Relaxed structures from a DFT study of the etch step (*O)2SiF2 + PF3(g) → (*O)SiF3 + *OPF2 (PF3 breaking the Si-O back bond; once the site has reacted with 1 HF) on α-cristobalite SiO2(101) with 4.9 single silanols per nm²

They can include metastable forms, forms that only their symmetry keeps from distorting, and reference structures, such as a clean host or a free molecule. Many lattices were held, and may come from another functional. Learned potentials proposed many of the starting structures, and made any amorphous part.

A slab (5 F, 16 H, 63 O, 1 P and 32 Si atoms), relaxed in r2SCAN+rVV10 with the first 40 atoms held:
117
Lattice="12.8567 0 0 -2.0524 12.6918 0 0 0 25" pbc="T T F"
H 7.08 2.814 6
H 3.353 5.987 6
H -0.375 9.16 6
H 8.755 12.333 6
H 1.73 0.184 6.474
H 10.859 3.357 6.474
H 7.132 6.53 6.474
H 3.405 9.703 6.474
O 5.86 1.102 7.332
O 2.133 4.275 7.332
O 11.262 7.448 7.332
O 7.535 10.621 7.332
Si 6.589 2.542 7.355
Si 2.862 5.715 7.355
Si -0.866 8.888 7.355
Si 8.264 12.061 7.355
Si 2.254 0.295 7.843
O 9.267 0.518 7.774
Si 11.383 3.467 7.843
O 5.539 3.691 7.774
Si 7.656 6.64 7.843
O 1.812 6.864 7.774
Si 3.929 9.813 7.843
O 10.941 10.037 7.774
O 0 2.816 7.898
O 9.129 5.989 7.898
O 5.402 9.162 7.898
O 1.675 12.335 7.898
Si 5.232 0.017 8.345
O 2.383 1.84 8.29
Si 1.505 3.19 8.345
O 11.512 5.013 8.29
Si 10.634 6.363 8.345
O 7.785 8.186 8.29
Si 6.907 9.536 8.345
O 4.058 11.358 8.29
O 7.806 2.577 8.414
O 4.078 5.75 8.414
O 0.351 8.923 8.414
O 9.481 12.096 8.414
Si 10.773 11.239 8.842
Si 9.103 1.717 8.85
O 10.41 2.669 8.871
Si 5.378 4.891 8.857
O 6.683 5.842 8.866
Si 1.651 8.063 8.855
O 2.952 9.023 8.865
O -0.771 12.186 8.869
O 1.556 3.925 9.774
O 10.67 7.016 9.817
O 6.939 10.151 9.832
O 5.251 0.614 9.867
O 5.2 4.287 10.349
O 1.459 7.48 10.348
O 10.495 10.674 10.325
O 8.913 1.134 10.358
O 0.504 2.058 11.193
Si 0.994 3.599 11.238
O 9.292 5.273 11.197
Si 4.549 0.356 11.293
Si 10.03 6.715 11.263
O 5.634 8.374 11.275
Si 6.291 9.855 11.287
O 1.769 11.611 11.269
O -0.164 4.646 11.643
O 8.978 7.875 11.643
O 5.124 10.909 11.634
O 3.518 1.554 11.652
O 11.165 0.826 11.752
Si 9.644 1.338 11.782
O -0.315 10.062 11.845
Si 11.089 10.759 11.819
Si 5.749 4.439 11.87
Si 1.982 7.625 11.878
H 5.373 11.787 11.942
O 7.236 3.833 12.033
O 3.464 7.02 12.036
Si 12.669 1.059 12.265
O 9.64 2.876 12.254
O 2.197 3.775 12.301
Si 8.767 4.237 12.333
O 5.821 5.979 12.316
O 2.063 9.181 12.32
Si 1.166 10.511 12.308
O -1.518 12.299 12.293
O 11.213 6.725 12.366
Si 5.001 7.375 12.391
O 7.504 9.958 12.367
O 5.689 0.393 12.5
Si 3.375 2.768 12.736
Si -0.352 5.831 12.747
O 4.775 3.564 12.835
O 0.953 6.782 12.806
Si 8.775 9.037 12.759
O 10.098 9.972 12.816
O 8.905 0.38 12.885
O -0.121 1.766 13.731
O 8.938 4.927 13.797
O 1.152 11.183 13.794
O 5.079 8.014 13.87
H 0.343 11.644 14.034
P 5.483 0.386 14.09
H 0.766 1.818 14.125
O 2.854 2.182 14.169
H 9.827 4.885 14.177
O -0.73 5.157 14.18
H 5.939 8.266 14.225
O 8.419 8.369 14.195
F 8.845 12.063 14.275
Si 7.375 12.617 14.342
H -0.354 4.291 14.373
H 8.711 7.463 14.35
F 3.903 11.628 14.423
F 6.808 1.141 14.5
H 3.479 1.576 14.603
F 6.479 11.485 14.932
F 9.457 1.146 15.325

A slab (5 F, 16 H, 63 O, 1 P and 32 Si atoms), relaxed in r2SCAN+rVV10 with the first 40 atoms held:
117
Lattice="12.8567 0 0 -2.0524 12.6918 0 0 0 25" pbc="T T F"
H 7.08 2.814 6
H 3.353 5.987 6
H -0.375 9.16 6
H 8.755 12.333 6
H 1.73 0.184 6.474
H 10.859 3.357 6.474
H 7.132 6.53 6.474
H 3.405 9.703 6.474
O 5.86 1.102 7.332
O 2.133 4.275 7.332
O 11.262 7.448 7.332
O 7.535 10.621 7.332
Si 6.589 2.542 7.355
Si 2.862 5.715 7.355
Si -0.866 8.888 7.355
Si 8.264 12.061 7.355
Si 2.254 0.294 7.843
O 9.266 0.518 7.774
Si 11.383 3.467 7.843
O 5.539 3.691 7.774
Si 7.656 6.64 7.843
O 1.812 6.864 7.774
Si 3.929 9.813 7.843
O 10.942 10.037 7.774
O 0 2.816 7.898
O 9.129 5.989 7.898
O 5.402 9.162 7.898
O 1.675 12.335 7.898
Si 5.232 0.017 8.345
O 2.383 1.84 8.29
Si 1.505 3.19 8.345
O 11.512 5.013 8.29
Si 10.634 6.363 8.345
O 7.785 8.186 8.29
Si 6.907 9.536 8.345
O 4.058 11.358 8.29
O 7.806 2.577 8.414
O 4.078 5.75 8.414
O 0.351 8.923 8.414
O 9.48 12.096 8.414
Si 9.102 1.715 8.857
O 10.41 2.667 8.873
Si 5.376 4.892 8.856
O 6.683 5.841 8.867
Si 1.65 8.063 8.852
O 2.952 9.023 8.868
Si 10.779 11.238 8.85
O -0.771 12.192 8.867
O 1.557 3.938 9.765
O 10.675 7.002 9.824
O 6.926 10.171 9.822
O 5.24 0.64 9.852
O 1.446 7.474 10.342
O 10.572 10.665 10.343
O 8.896 1.14 10.369
O 5.18 4.306 10.354
O 0.473 2.089 11.18
Si 0.975 3.624 11.222
O 9.313 5.258 11.224
Si 4.574 0.425 11.299
Si 10.04 6.708 11.272
O 5.637 8.392 11.277
Si 6.299 9.87 11.284
O 1.811 11.673 11.341
O -0.182 4.679 11.611
O 8.989 7.873 11.638
O 3.524 1.602 11.666
O 5.127 10.91 11.661
O 11.138 0.855 11.761
Si 9.608 1.325 11.808
Si 5.728 4.472 11.873
Si 1.98 7.616 11.864
Si -1.724 10.799 11.856
H 5.367 11.799 11.945
O 7.211 3.861 12.018
O 3.463 7.007 12.009
O -0.254 10.145 11.977
Si 12.643 1.099 12.266
O 9.572 2.851 12.314
O 2.172 3.818 12.287
O 5.822 6.009 12.325
O 2.091 9.169 12.306
O 7.542 9.975 12.325
O -1.542 12.351 12.287
O 5.783 0.537 12.432
Si 8.739 4.238 12.353
O 11.215 6.74 12.384
Si 4.987 7.395 12.383
Si 1.26 10.546 12.37
Si 3.343 2.815 12.745
Si -0.351 5.835 12.746
Si 8.802 9.049 12.742
O 4.743 3.617 12.849
O 0.955 6.789 12.811
O 10.123 9.984 12.815
O 8.887 0.32 12.89
O -0.144 1.834 13.72
O 8.89 4.941 13.814
O 1.411 11.232 13.841
O 5.026 8.047 13.861
P 5.662 0.853 13.995
H 0.739 1.834 14.126
F 6.871 1.844 14.154
O 2.789 2.244 14.17
H 9.774 4.9 14.205
O -0.705 5.129 14.17
H 5.869 8.362 14.208
O 8.433 8.391 14.181
H -0.385 4.228 14.302
H 8.672 7.467 14.315
F 8.877 12.137 14.293
Si 7.333 12.423 14.308
H 3.379 1.613 14.606
H 1.575 10.646 14.585
F 4.328 12.268 14.57
F 6.614 11.09 14.692
F 9.125 0.773 15.451
